Relaxed structures from a DFT study of interstitial H in amorphous In-Ga oxide (In:Ga = 1:5)

They can include metastable forms and reference structures, such as a clean host or a free molecule. Learned potentials proposed many of the starting structures, and made any amorphous part.

A periodic cell (Ga60HIn12O108, charge +1), relaxed in HSE06:
181
Lattice="13.0567 0 0 0 13.0567 0 0 0 13.0567" pbc="T T T"
Ga 11.412 1.076 0.069
O 5.216 10.65 0.117
O 12.57 10.261 0.183
O 12.607 2.464 0.302
Ga 9.613 5.27 0.407
In 1.118 11.544 0.494
O 1.771 0.496 0.617
O 6.064 5.55 0.583
In 7.2 10.384 0.569
Ga 6.325 1.346 0.806
O 4.603 0.468 0.913
Ga 12.191 4.142 0.893
O 12.885 7.43 0.937
O 9.912 8.622 0.931
Ga 2.33 4.058 1.153
O 3.321 5.549 1.218
Ga 2.962 8.72 1.524
O 10.828 0.268 1.592
O 0.662 4.798 1.614
Ga 9.604 11.889 1.577
Ga 3.054 1.11 1.751
O 8.654 6.169 1.83
O 4.536 7.807 1.82
In 11.692 9.219 1.822
O 10.662 4.432 1.866
O 2.297 10.35 1.851
Ga 6.839 5.537 2.239
O 7.345 8.992 2.151
O 7.873 11.988 2.184
O 3.052 2.833 2.312
Ga 8.866 7.944 2.311
Ga 0.534 6.575 2.388
O 6.703 1.581 2.565
O 10.738 10.941 2.625
O 2.07 7.559 2.663
O 0.32 11.781 2.674
O 7.678 4.044 2.937
Ga 3.467 6.359 2.909
Ga 5.841 8.292 2.998
H 5.132 10.545 3.089
Ga 11.771 12.549 3.138
Ga 1.15 10.272 3.332
O 2.685 0.377 3.449
O 5.169 4.666 3.366
O 12.975 8.883 3.424
Ga 7.167 13.04 3.468
In 9.585 4.467 3.585
O 6.658 6.779 3.632
O 10.085 8.055 3.635
O 12.641 1.263 3.666
Ga 6.307 3.082 3.741
O 5.085 9.829 3.742
O 2.402 5.062 3.783
O 5.512 12.306 3.789
O 12.953 6.169 4.065
Ga 3.465 3.576 4.191
Ga 4.262 0.441 4.415
Ga 1.257 1.154 4.396
O 4.753 2.178 4.452
O 4.203 7.272 4.467
O 9.763 2.616 4.611
O 10.777 12.924 4.685
Ga 0.844 4.56 4.812
O 2.228 10.113 4.754
Ga 11.42 1.866 4.937
O 1.816 2.832 4.897
Ga 5.372 5.811 4.945
O 7.737 0.6 5.101
O 12.161 3.799 5.051
Ga 12.846 7.756 5.075
Ga 9.983 8.785 5.271
Ga 5.135 10.967 5.275
O 6.915 3.321 5.537
O 9.586 5.353 5.484
Ga 3.124 8.484 5.513
O 9.186 10.377 5.674
Ga 8.386 2.227 5.756
O 4.349 4.447 5.788
O 11.748 9.105 5.78
O 1.037 0.069 5.91
O 1.454 7.758 5.905
O 4.1 12.477 5.902
O 6.741 10.977 6.107
Ga 10.069 11.965 6.053
Ga 11.283 4.918 6.278
O 6.449 6.312 6.364
O 4.012 9.897 6.4
In 2.248 11.45 6.384
O 8.776 7.957 6.505
O 1.564 4.908 6.574
Ga 8.299 6.136 6.615
O 12.047 6.571 6.628
Ga 5.279 3.108 6.737
O 11.528 1.404 6.755
Ga 7.826 9.623 6.948
In 6.956 12.847 6.958
Ga 1.954 6.581 7.223
O 3.66 7.299 7.165
O 3.602 2.321 7.268
Ga 0.102 0.732 7.36
Ga 12.143 9.995 7.376
O 8.961 12.766 7.36
O 6.042 1.515 7.502
Ga 2.235 3.467 7.507
O 0.865 10.317 7.545
O 11.142 11.506 7.533
O 8.871 2.434 7.564
Ga 5.464 7.275 7.616
O 6.219 8.936 7.681
O 0.8 2.396 7.879
O 11.278 4.148 7.89
Ga 10.707 2.469 8.104
O 8.334 5.132 8.177
O 3.021 12.062 8.324
O 5.876 3.976 8.365
In 4.588 10.192 8.395
In 4.235 0.714 8.469
Ga 12.104 6.975 8.452
O 11.413 8.714 8.542
O 8.805 10.157 8.517
O 5.682 12.056 8.508
Ga 7.621 3.361 8.616
O 0.897 6.659 8.757
Ga 9.518 11.85 8.853
O 0.346 12.89 8.912
O 2.53 4.225 9.283
O 5.653 6.849 9.366
Ga 9.762 8.87 9.424
In 1.536 11.051 9.425
O 11.625 1.74 9.577
Ga 0.223 2.568 9.607
O 10.956 6.346 9.734
O 3.063 9.658 9.715
Ga 5.488 5.083 9.797
O 8.262 7.83 9.799
Ga 1.414 5.481 10.099
In 8.809 5.85 10.081
O 8.01 12.3 10.145
O 4.476 1.991 10.188
Ga 6.345 11.676 10.199
O 7.579 2.313 10.25
O 9.837 3.899 10.348
O 13.049 4.274 10.316
O 5.758 9.949 10.28
Ga 12.174 12.808 10.29
O 10.426 12.292 10.373
O 1.588 1.915 10.649
O 12.917 11.028 10.574
Ga 11.384 4.851 10.723
Ga 6.583 8.263 10.668
O 7.033 4.937 10.812
Ga 3.174 3.163 10.854
Ga 6.053 1.543 11.15
O 0.021 8.144 11.117
O 10.387 9.257 11.13
O 4.351 4.676 11.185
O 5.249 12.797 11.169
Ga 8.971 2.75 11.47
Ga 12.185 9.649 11.501
In 3.882 9.533 11.617
O 1.907 6.035 11.744
O 5.093 7.84 11.732
Ga 8.921 12.757 11.685
O 12.706 0.298 12.032
O 9.889 1.29 12.11
O 9.204 6.482 12.098
O 7.61 8.975 12.14
O 2.782 11.374 12.159
Ga 9.299 8.298 12.288
Ga 1.065 1.685 12.42
O 7.316 0.644 12.478
Ga 6.716 4.315 12.511
Ga 0.934 7.455 12.469
O 11.325 4.96 12.555
In 4.124 6.292 12.577
O 5.811 2.701 12.678
O 2.386 3.092 12.651
Ga 4.347 12.201 12.694
O 2.591 8.321 12.84
O 8.487 3.813 12.924
O 9.011 11.41 12.955

A periodic cell (Ga60HIn12O108, charge +1), relaxed in r2SCAN:
181
Lattice="13.0567 0 0 0 13.0567 0 0 0 13.0567" pbc="T T T"
Ga 11.425 1.074 0.038
O 5.194 10.651 0.072
O 12.522 10.272 0.166
O 12.61 2.475 0.257
Ga 9.614 5.293 0.388
In 1.074 11.563 0.445
O 1.773 0.5 0.596
O 6.059 5.57 0.58
In 7.18 10.412 0.593
Ga 6.332 1.317 0.818
Ga 12.191 4.155 0.845
O 4.602 0.448 0.917
O 12.864 7.447 0.929
O 9.893 8.635 0.928
Ga 2.324 4.04 1.175
O 3.338 5.524 1.218
Ga 2.99 8.744 1.539
O 10.848 0.273 1.573
O 0.652 4.817 1.578
Ga 9.628 11.883 1.554
Ga 3.049 1.063 1.761
O 10.672 4.456 1.834
O 8.649 6.176 1.848
In 11.687 9.22 1.832
O 2.28 10.368 1.802
O 4.552 7.843 1.893
Ga 6.808 5.548 2.242
O 7.35 9.042 2.219
O 7.888 11.985 2.157
O 3.027 2.785 2.32
Ga 8.86 7.958 2.317
Ga 0.534 6.58 2.366
O 6.708 1.536 2.577
O 2.066 7.563 2.644
O 10.739 10.949 2.644
O 0.325 11.81 2.647
O 7.662 4.031 2.892
Ga 3.437 6.328 2.896
Ga 5.855 8.37 3.079
Ga 11.779 12.569 3.131
Ga 1.177 10.316 3.315
O 5.146 4.596 3.373
O 12.995 8.924 3.439
O 2.694 0.331 3.466
In 9.566 4.505 3.546
Ga 7.164 12.986 3.476
O 6.595 6.761 3.641
O 10.122 8.056 3.62
O 12.671 1.283 3.66
Ga 6.318 3.05 3.726
O 2.341 4.958 3.68
O 5.519 12.202 3.762
O 13.018 6.221 4.086
Ga 3.478 3.539 4.17
O 4.996 9.388 4.307
Ga 4.305 0.394 4.392
Ga 1.282 1.148 4.411
O 4.773 2.139 4.45
O 9.772 2.634 4.566
O 3.986 6.987 4.554
O 2.284 10.159 4.719
O 10.767 12.959 4.666
Ga 0.862 4.554 4.794
Ga 11.433 1.891 4.919
Ga 5.359 5.758 4.947
O 1.852 2.807 4.995
O 12.18 3.823 5.019
O 7.707 0.616 5.099
Ga 12.808 7.796 5.054
Ga 5.198 10.954 5.247
Ga 3.461 8.637 5.321
Ga 9.973 8.787 5.261
O 6.923 3.338 5.524
O 9.601 5.37 5.462
Ga 8.41 2.243 5.729
O 9.192 10.391 5.651
O 4.304 4.403 5.804
O 11.735 9.149 5.771
O 1.033 0.039 5.904
Ga 10.062 11.989 6.035
O 4.216 12.543 5.957
O 1.424 8.026 6.064
O 6.77 11.024 6.154
Ga 11.295 4.943 6.251
O 6.448 6.293 6.349
In 2.324 11.498 6.394
O 1.6 4.985 6.534
O 8.78 7.954 6.498
O 3.932 10.027 6.519
Ga 8.3 6.115 6.614
O 12.058 6.608 6.591
O 11.54 1.439 6.739
Ga 5.284 3.118 6.742
H 1.274 8.86 6.653
Ga 7.837 9.643 6.939
In 6.94 12.902 6.982
Ga 2.07 6.625 7.212
O 3.726 7.38 7.152
Ga 0.102 0.744 7.346
O 3.651 2.273 7.278
Ga 2.284 3.473 7.407
Ga 12.115 10.025 7.379
O 8.964 12.776 7.355
O 8.917 2.44 7.531
O 0.896 10.17 7.475
O 11.166 11.555 7.514
O 6.231 1.669 7.644
Ga 5.518 7.274 7.618
O 6.24 8.946 7.663
O 0.848 2.405 7.836
O 11.342 4.183 7.873
Ga 10.722 2.514 8.104
O 8.312 5.07 8.138
O 5.825 4.05 8.35
Ga 12.131 6.987 8.426
In 4.615 10.188 8.435
O 3 12.072 8.376
Ga 7.492 3.183 8.535
O 11.431 8.729 8.54
O 8.833 10.157 8.505
O 5.671 12.124 8.534
In 4.217 0.717 8.557
O 0.941 6.707 8.714
Ga 9.519 11.86 8.848
O 0.351 12.838 8.859
O 2.547 4.244 9.226
O 5.667 6.88 9.384
Ga 9.765 8.847 9.411
In 1.539 10.998 9.431
O 11.68 1.749 9.549
Ga 0.265 2.617 9.561
O 10.956 6.372 9.697
O 3.058 9.599 9.721
Ga 5.489 5.106 9.809
O 8.262 7.816 9.786
In 8.788 5.807 10.027
Ga 1.446 5.513 10.056
O 8.016 12.31 10.137
O 4.497 2.042 10.206
Ga 6.347 11.701 10.223
O 7.576 2.295 10.255
O 9.881 3.888 10.311
O 0.017 4.311 10.284
O 5.778 9.963 10.276
Ga 12.189 12.82 10.252
O 10.438 12.31 10.361
O 12.888 11.008 10.532
O 1.612 1.925 10.613
Ga 11.402 4.883 10.694
Ga 6.593 8.257 10.672
Ga 3.17 3.202 10.842
O 7.022 4.941 10.831
O 0.033 8.148 11.1
O 10.372 9.255 11.12
Ga 6.055 1.549 11.175
O 4.339 4.695 11.188
O 5.207 12.817 11.152
Ga 8.988 2.769 11.442
Ga 12.164 9.64 11.489
In 3.886 9.53 11.629
O 1.91 6.041 11.723
Ga 8.934 12.758 11.68
O 5.115 7.848 11.752
O 12.732 0.279 12.011
O 9.891 1.299 12.095
O 9.182 6.483 12.074
O 2.746 11.383 12.105
O 7.599 8.992 12.151
Ga 9.284 8.3 12.281
Ga 1.082 1.698 12.392
O 7.3 0.597 12.48
Ga 6.724 4.317 12.53
O 11.337 5.004 12.522
Ga 0.936 7.458 12.464
O 2.379 3.111 12.643
In 4.108 6.307 12.575
O 5.822 2.698 12.71
Ga 4.309 12.205 12.682
O 8.506 3.817 12.913
O 2.611 8.291 12.857
O 9.038 11.398 12.934

A periodic cell (Ga60HIn12O108, charge +1), relaxed in HSE06:
181
Lattice="13.0567 0 0 0 13.0567 0 0 0 13.0567" pbc="T T T"
Ga 11.417 1.079 0.038
O 5.238 10.655 0.065
O 12.565 10.283 0.162
O 12.6 2.475 0.278
Ga 9.609 5.291 0.393
In 1.12 11.548 0.491
O 1.76 0.502 0.592
O 6.051 5.563 0.58
In 7.2 10.396 0.599
Ga 6.336 1.33 0.816
O 4.606 0.463 0.922
Ga 12.181 4.15 0.87
O 12.885 7.459 0.928
O 9.915 8.623 0.933
Ga 2.322 4.058 1.164
O 3.331 5.545 1.204
Ga 2.993 8.731 1.539
O 10.854 0.266 1.57
O 0.649 4.822 1.576
Ga 9.629 11.89 1.553
Ga 3.043 1.086 1.739
O 8.634 6.184 1.827
In 11.709 9.231 1.806
O 2.29 10.349 1.837
O 10.66 4.461 1.851
O 4.553 7.853 1.91
Ga 6.809 5.555 2.239
O 7.356 9.037 2.219
O 7.903 11.979 2.17
O 3.024 2.801 2.299
Ga 8.868 7.955 2.314
Ga 0.537 6.58 2.367
O 6.727 1.541 2.571
O 2.067 7.558 2.641
O 10.753 10.944 2.615
O 0.331 11.785 2.672
O 7.658 4.042 2.901
Ga 3.439 6.33 2.895
Ga 5.861 8.374 3.087
Ga 11.782 12.553 3.13
Ga 1.177 10.286 3.336
O 2.696 0.347 3.44
O 5.15 4.599 3.365
O 12.979 8.911 3.435
Ga 7.174 12.992 3.473
In 9.556 4.477 3.554
O 6.589 6.76 3.637
O 10.092 8.037 3.641
O 12.668 1.262 3.664
Ga 6.311 3.053 3.721
O 2.35 4.963 3.679
O 5.537 12.204 3.763
O 13.024 6.215 4.083
Ga 3.478 3.537 4.16
O 5.019 9.39 4.328
Ga 4.304 0.387 4.361
Ga 1.285 1.144 4.399
O 4.766 2.132 4.413
O 3.994 6.995 4.549
O 9.774 2.622 4.575
O 2.281 10.129 4.74
O 10.771 12.933 4.668
Ga 0.869 4.545 4.792
Ga 11.434 1.877 4.912
Ga 5.358 5.759 4.939
O 1.849 2.806 4.961
O 12.185 3.818 5.014
O 7.717 0.599 5.104
Ga 12.79 7.781 5.051
Ga 3.488 8.64 5.334
Ga 9.953 8.776 5.269
Ga 5.206 10.963 5.252
O 6.918 3.312 5.516
O 9.588 5.354 5.457
Ga 8.404 2.226 5.727
O 9.172 10.378 5.657
O 4.323 4.392 5.785
O 11.716 9.127 5.773
O 1.052 0.049 5.901
O 4.195 12.529 5.915
Ga 10.05 11.973 6.034
O 1.393 8.016 6.071
Ga 11.287 4.931 6.235
O 6.757 11.028 6.191
O 6.442 6.287 6.35
In 2.328 11.498 6.385
O 1.621 4.979 6.529
O 8.768 7.944 6.508
O 3.937 10.035 6.532
Ga 8.294 6.107 6.614
O 12.047 6.591 6.586
H 1.258 8.85 6.638
O 11.556 1.434 6.726
Ga 5.288 3.118 6.744
Ga 7.832 9.637 6.955
In 6.945 12.902 6.995
O 3.716 7.384 7.138
Ga 2.058 6.629 7.204
Ga 0.123 0.758 7.338
O 3.649 2.292 7.286
Ga 2.283 3.484 7.438
Ga 12.106 10.011 7.373
O 8.96 12.764 7.358
O 8.91 2.43 7.527
O 0.882 10.187 7.466
O 11.143 11.527 7.51
O 6.212 1.652 7.631
Ga 5.509 7.272 7.615
O 6.231 8.941 7.667
O 0.846 2.418 7.846
O 11.317 4.172 7.852
Ga 10.724 2.5 8.079
O 8.307 5.071 8.146
O 2.976 12.115 8.35
O 5.834 4.035 8.355
Ga 12.12 6.971 8.416
In 4.629 10.199 8.436
In 4.213 0.731 8.548
Ga 7.508 3.197 8.537
O 11.426 8.713 8.533
O 8.837 10.145 8.515
O 5.653 12.134 8.546
O 0.932 6.694 8.705
Ga 9.519 11.848 8.847
O 0.329 12.848 8.848
O 2.536 4.247 9.24
O 5.664 6.871 9.375
Ga 9.773 8.842 9.423
In 1.528 11.021 9.391
O 11.667 1.76 9.533
Ga 0.245 2.628 9.565
O 10.954 6.364 9.696
O 3.073 9.673 9.73
Ga 5.498 5.103 9.807
O 8.268 7.814 9.805
In 8.787 5.809 10.031
Ga 1.433 5.517 10.059
O 8.014 12.301 10.14
O 4.48 2.027 10.212
Ga 6.342 11.709 10.227
Ga 12.183 12.828 10.249
O 7.57 2.308 10.255
O 9.872 3.906 10.34
O 0 4.325 10.281
O 5.79 9.967 10.276
O 10.434 12.316 10.354
O 12.904 11.024 10.525
O 1.59 1.947 10.62
Ga 11.392 4.895 10.72
Ga 6.6 8.267 10.684
Ga 3.163 3.199 10.845
O 7.023 4.949 10.836
O 0.046 8.165 11.107
O 10.393 9.249 11.127
Ga 6.052 1.558 11.175
O 4.338 4.696 11.177
O 5.224 12.825 11.172
Ga 8.98 2.771 11.447
Ga 12.187 9.659 11.485
In 3.891 9.542 11.631
O 1.917 6.061 11.711
O 5.102 7.852 11.736
Ga 8.928 12.763 11.677
O 12.712 0.317 11.99
O 9.884 1.302 12.095
O 9.208 6.479 12.069
O 7.614 8.974 12.168
O 2.782 11.375 12.17
Ga 9.302 8.292 12.285
Ga 1.064 1.701 12.394
O 7.307 0.623 12.478
Ga 6.725 4.322 12.53
O 11.336 4.998 12.546
Ga 0.95 7.473 12.464
O 2.369 3.114 12.642
In 4.115 6.302 12.559
O 5.825 2.704 12.706
Ga 4.345 12.203 12.703
O 8.5 3.82 12.916
O 2.62 8.309 12.855
O 9.025 11.411 12.939

A periodic cell (Ga60HIn12O108, charge +1), relaxed in r2SCAN:
181
Lattice="13.0567 0 0 0 13.0567 0 0 0 13.0567" pbc="T T T"
Ga 11.399 1.08 0.043
O 5.134 10.668 0.014
O 12.499 10.256 0.174
O 12.59 2.477 0.262
Ga 9.611 5.309 0.404
In 1.019 11.583 0.427
O 1.776 0.499 0.581
O 6.059 5.559 0.592
In 7.13 10.414 0.583
Ga 6.311 1.299 0.808
O 4.576 0.437 0.869
Ga 12.187 4.162 0.859
O 12.863 7.442 0.941
O 9.864 8.662 0.937
Ga 2.325 4.041 1.197
O 3.325 5.534 1.238
Ga 2.966 8.771 1.546
Ga 9.609 11.865 1.533
O 10.803 0.283 1.57
O 0.651 4.81 1.596
Ga 3.045 1.053 1.758
O 10.669 4.469 1.847
O 2.265 10.41 1.782
O 8.636 6.193 1.85
O 4.529 7.847 1.858
In 11.666 9.207 1.86
O 7.863 11.977 2.126
O 7.302 9.057 2.222
O 3.04 2.776 2.32
Ga 6.809 5.547 2.259
Ga 8.822 7.979 2.321
Ga 0.532 6.578 2.379
O 6.696 1.531 2.562
O 10.725 10.963 2.641
O 0.296 11.867 2.598
O 2.059 7.585 2.665
O 7.678 4.033 2.911
Ga 3.43 6.349 2.914
Ga 5.801 8.373 3.082
Ga 11.747 12.593 3.12
Ga 1.156 10.4 3.304
O 5.173 4.593 3.373
O 13.013 8.974 3.442
O 2.691 0.327 3.468
Ga 7.151 12.975 3.453
In 9.582 4.491 3.568
O 6.59 6.784 3.639
O 10.123 8.085 3.59
O 12.661 1.294 3.662
Ga 6.329 3.045 3.73
O 2.355 4.963 3.685
O 5.505 12.192 3.728
O 13.016 6.233 4.095
Ga 3.486 3.538 4.179
O 4.838 9.419 4.215
Ga 4.312 0.39 4.377
Ga 1.275 1.156 4.406
O 4.779 2.134 4.446
O 9.775 2.622 4.585
O 4.012 7.005 4.562
O 2.21 10.29 4.744
O 10.768 12.967 4.676
Ga 0.874 4.565 4.804
Ga 11.444 1.904 4.939
Ga 5.364 5.764 4.947
O 1.855 2.808 4.977
O 12.189 3.828 5.025
O 7.704 0.592 5.077
Ga 12.959 7.838 5.073
Ga 5.171 10.915 5.206
Ga 3.297 8.646 5.301
Ga 10.031 8.759 5.259
O 6.933 3.303 5.536
O 9.633 5.373 5.469
Ga 8.415 2.204 5.741
O 9.237 10.362 5.657
O 4.325 4.397 5.798
O 11.789 9.141 5.783
O 1.031 0.063 5.918
O 1.558 7.974 5.973
Ga 10.061 11.984 6.028
O 4.274 12.542 5.953
O 6.772 10.96 6.071
Ga 11.333 4.966 6.26
O 6.483 6.252 6.344
In 2.373 11.583 6.42
O 1.607 4.963 6.547
O 8.82 7.935 6.492
O 3.887 10.01 6.51
Ga 8.33 6.101 6.616
O 12.101 6.621 6.609
Ga 5.297 3.104 6.739
O 11.546 1.444 6.758
Ga 7.859 9.615 6.907
In 6.895 12.845 6.922
Ga 2.078 6.638 7.168
O 3.653 2.284 7.28
O 3.759 7.322 7.264
H 1.253 9.375 7.265
O 8.927 12.752 7.327
Ga 0.111 0.761 7.37
Ga 2.294 3.482 7.441
Ga 12.055 10.019 7.396
O 8.921 2.424 7.543
O 11.174 11.578 7.513
O 6.204 1.61 7.633
Ga 5.547 7.215 7.621
O 6.266 8.898 7.624
O 0.875 10.228 7.575
O 0.852 2.415 7.862
O 11.348 4.194 7.88
Ga 10.729 2.527 8.115
O 8.333 5.065 8.152
O 5.846 4.024 8.358
Ga 12.153 6.981 8.441
In 4.642 10.085 8.401
O 2.976 12.176 8.384
Ga 7.533 3.214 8.549
O 8.836 10.15 8.489
O 5.66 12.041 8.485
In 4.281 0.742 8.557
O 11.434 8.726 8.562
O 0.961 6.718 8.708
Ga 9.477 11.868 8.84
O 0.343 12.847 8.886
O 2.553 4.236 9.257
O 5.742 6.852 9.396
Ga 9.765 8.853 9.421
O 11.679 1.76 9.568
Ga 0.267 2.63 9.585
O 10.964 6.378 9.707
O 3.06 9.655 9.711
In 1.678 11.22 9.69
Ga 5.505 5.083 9.824
O 8.277 7.817 9.797
In 8.802 5.813 10.042
Ga 1.465 5.537 10.056
O 7.991 12.304 10.122
O 4.507 2.062 10.218
Ga 6.329 11.668 10.18
O 7.595 2.288 10.253
O 9.897 3.895 10.319
O 0.033 4.328 10.301
O 5.786 9.921 10.256
O 10.411 12.314 10.347
Ga 12.157 12.829 10.258
O 1.608 1.915 10.633
O 12.896 11.024 10.554
Ga 11.416 4.898 10.711
Ga 6.599 8.227 10.675
O 7.045 4.91 10.838
Ga 3.171 3.207 10.861
O 0.01 8.131 11.107
O 10.365 9.272 11.127
O 5.184 12.812 11.079
Ga 6.067 1.548 11.165
O 4.353 4.693 11.204
Ga 8.996 2.782 11.445
Ga 12.164 9.638 11.488
In 3.891 9.501 11.613
O 1.929 6.063 11.727
O 5.105 7.823 11.742
Ga 8.906 12.753 11.67
O 12.711 0.275 12.027
O 2.671 11.432 11.976
O 9.867 1.292 12.095
O 9.184 6.497 12.085
O 7.577 8.985 12.161
Ga 9.275 8.317 12.29
Ga 1.068 1.713 12.408
O 7.26 0.56 12.463
Ga 6.735 4.311 12.545
O 11.337 5.016 12.538
Ga 0.931 7.463 12.473
In 4.12 6.296 12.603
Ga 4.259 12.227 12.6
O 5.834 2.691 12.707
O 2.367 3.125 12.654
O 8.519 3.819 12.925
O 2.585 8.339 12.858
O 9.01 11.388 12.916

A periodic cell (Ga60HIn12O108, charge +1), relaxed in HSE06:
181
Lattice="13.0567 0 0 0 13.0567 0 0 0 13.0567" pbc="T T T"
Ga 11.394 1.083 0.044
O 5.168 10.672 0.011
O 12.538 10.268 0.177
O 12.584 2.475 0.289
Ga 9.607 5.31 0.419
In 1.072 11.563 0.463
O 1.763 0.499 0.577
O 6.055 5.55 0.59
In 7.14 10.405 0.597
Ga 6.312 1.315 0.797
O 4.579 0.453 0.867
Ga 12.176 4.153 0.888
O 12.878 7.452 0.944
O 9.881 8.665 0.944
Ga 2.321 4.055 1.185
O 3.319 5.549 1.224
Ga 9.61 11.869 1.527
O 10.806 0.277 1.566
O 0.646 4.816 1.594
Ga 2.968 8.758 1.552
Ga 3.039 1.073 1.736
O 8.617 6.205 1.831
In 11.683 9.218 1.846
O 2.277 10.393 1.816
O 10.661 4.48 1.873
O 4.528 7.847 1.875
O 7.875 11.965 2.132
O 7.301 9.052 2.227
O 3.033 2.789 2.298
Ga 6.808 5.549 2.259
Ga 8.825 7.981 2.315
Ga 0.534 6.578 2.38
O 6.717 1.535 2.548
O 10.736 10.961 2.616
O 0.301 11.848 2.615
O 2.059 7.576 2.662
O 7.679 4.043 2.922
Ga 3.432 6.347 2.913
Ga 5.801 8.371 3.091
Ga 11.75 12.582 3.114
Ga 1.156 10.382 3.323
O 2.69 0.34 3.441
O 5.181 4.591 3.363
O 13.005 8.966 3.442
Ga 7.158 12.978 3.442
In 9.574 4.455 3.586
O 6.581 6.78 3.639
O 10.103 8.082 3.596
O 12.659 1.282 3.664
Ga 6.325 3.043 3.726
O 2.365 4.961 3.683
O 5.521 12.191 3.723
O 13.027 6.23 4.097
Ga 3.49 3.532 4.172
O 4.839 9.409 4.229
Ga 4.31 0.378 4.344
Ga 1.279 1.154 4.391
O 4.771 2.12 4.4
O 9.775 2.61 4.612
O 4.013 7.001 4.564
O 10.777 12.948 4.674
Ga 0.884 4.557 4.803
O 2.202 10.272 4.763
Ga 11.445 1.889 4.934
O 1.851 2.807 4.945
Ga 5.364 5.757 4.942
O 12.195 3.825 5.025
O 7.723 0.562 5.073
Ga 12.957 7.829 5.075
Ga 5.162 10.912 5.199
Ga 3.302 8.636 5.323
Ga 10.018 8.765 5.25
O 6.93 3.266 5.529
O 9.629 5.365 5.467
O 9.222 10.36 5.655
Ga 8.402 2.174 5.752
O 4.357 4.375 5.782
O 11.775 9.119 5.784
O 1.047 0.075 5.913
O 4.244 12.513 5.903
O 1.551 7.973 5.984
Ga 10.046 11.98 6.022
O 6.753 10.941 6.083
Ga 11.334 4.96 6.252
O 6.486 6.237 6.348
In 2.373 11.581 6.409
O 1.624 4.963 6.543
O 8.812 7.938 6.482
O 3.882 10.003 6.526
Ga 8.334 6.113 6.604
O 12.101 6.607 6.617
O 11.558 1.436 6.747
Ga 5.307 3.084 6.749
Ga 7.855 9.607 6.911
In 6.885 12.815 6.916
Ga 2.069 6.639 7.173
H 1.235 9.38 7.236
O 3.637 2.318 7.295
O 3.757 7.308 7.261
O 8.914 12.751 7.322
Ga 0.132 0.773 7.361
Ga 12.036 10.007 7.388
Ga 2.282 3.496 7.471
O 11.145 11.555 7.505
O 6.106 1.525 7.566
O 8.909 2.433 7.552
Ga 5.544 7.203 7.621
O 6.267 8.88 7.629
O 0.855 10.222 7.562
O 0.838 2.43 7.87
O 11.322 4.184 7.864
Ga 10.737 2.512 8.089
O 8.362 5.119 8.176
O 5.898 3.987 8.366
Ga 12.145 6.973 8.443
In 4.661 10.068 8.4
O 2.933 12.225 8.355
In 4.271 0.747 8.528
O 8.834 10.15 8.488
O 5.636 12.012 8.488
Ga 7.631 3.332 8.595
O 11.419 8.716 8.557
O 0.953 6.706 8.711
Ga 9.467 11.871 8.834
O 0.314 12.85 8.871
O 2.539 4.241 9.275
O 5.747 6.835 9.391
Ga 9.766 8.874 9.436
O 11.667 1.773 9.557
Ga 0.252 2.636 9.591
In 1.661 11.227 9.642
O 10.977 6.37 9.723
O 3.079 9.714 9.717
Ga 5.522 5.071 9.818
O 8.284 7.837 9.829
Ga 1.453 5.539 10.069
In 8.821 5.85 10.078
O 7.985 12.297 10.121
O 4.494 2.041 10.213
O 7.604 2.314 10.249
Ga 6.321 11.668 10.175
O 9.878 3.918 10.343
O 0.021 4.333 10.307
O 5.794 9.918 10.263
O 10.403 12.324 10.333
Ga 12.147 12.841 10.255
O 1.59 1.927 10.638
O 12.912 11.044 10.555
Ga 11.41 4.895 10.735
Ga 6.598 8.236 10.696
O 7.061 4.919 10.836
Ga 3.168 3.196 10.859
Ga 6.07 1.56 11.148
O 0.023 8.154 11.118
O 10.383 9.28 11.137
O 5.209 12.817 11.095
O 4.36 4.687 11.188
Ga 8.992 2.784 11.459
Ga 12.185 9.66 11.493
In 3.89 9.516 11.619
O 1.936 6.085 11.723
O 5.084 7.824 11.73
Ga 8.897 12.761 11.664
O 12.691 0.314 12.004
O 2.705 11.425 12.026
O 9.865 1.295 12.095
O 9.214 6.508 12.098
O 7.582 8.968 12.188
Ga 9.289 8.328 12.299
Ga 1.052 1.714 12.408
O 7.274 0.597 12.454
Ga 6.738 4.315 12.54
Ga 0.944 7.483 12.476
O 2.357 3.129 12.647
O 11.326 4.992 12.56
In 4.127 6.281 12.587
Ga 4.291 12.227 12.611
O 5.838 2.699 12.691
O 8.516 3.827 12.931
O 2.585 8.367 12.861
O 8.994 11.402 12.915
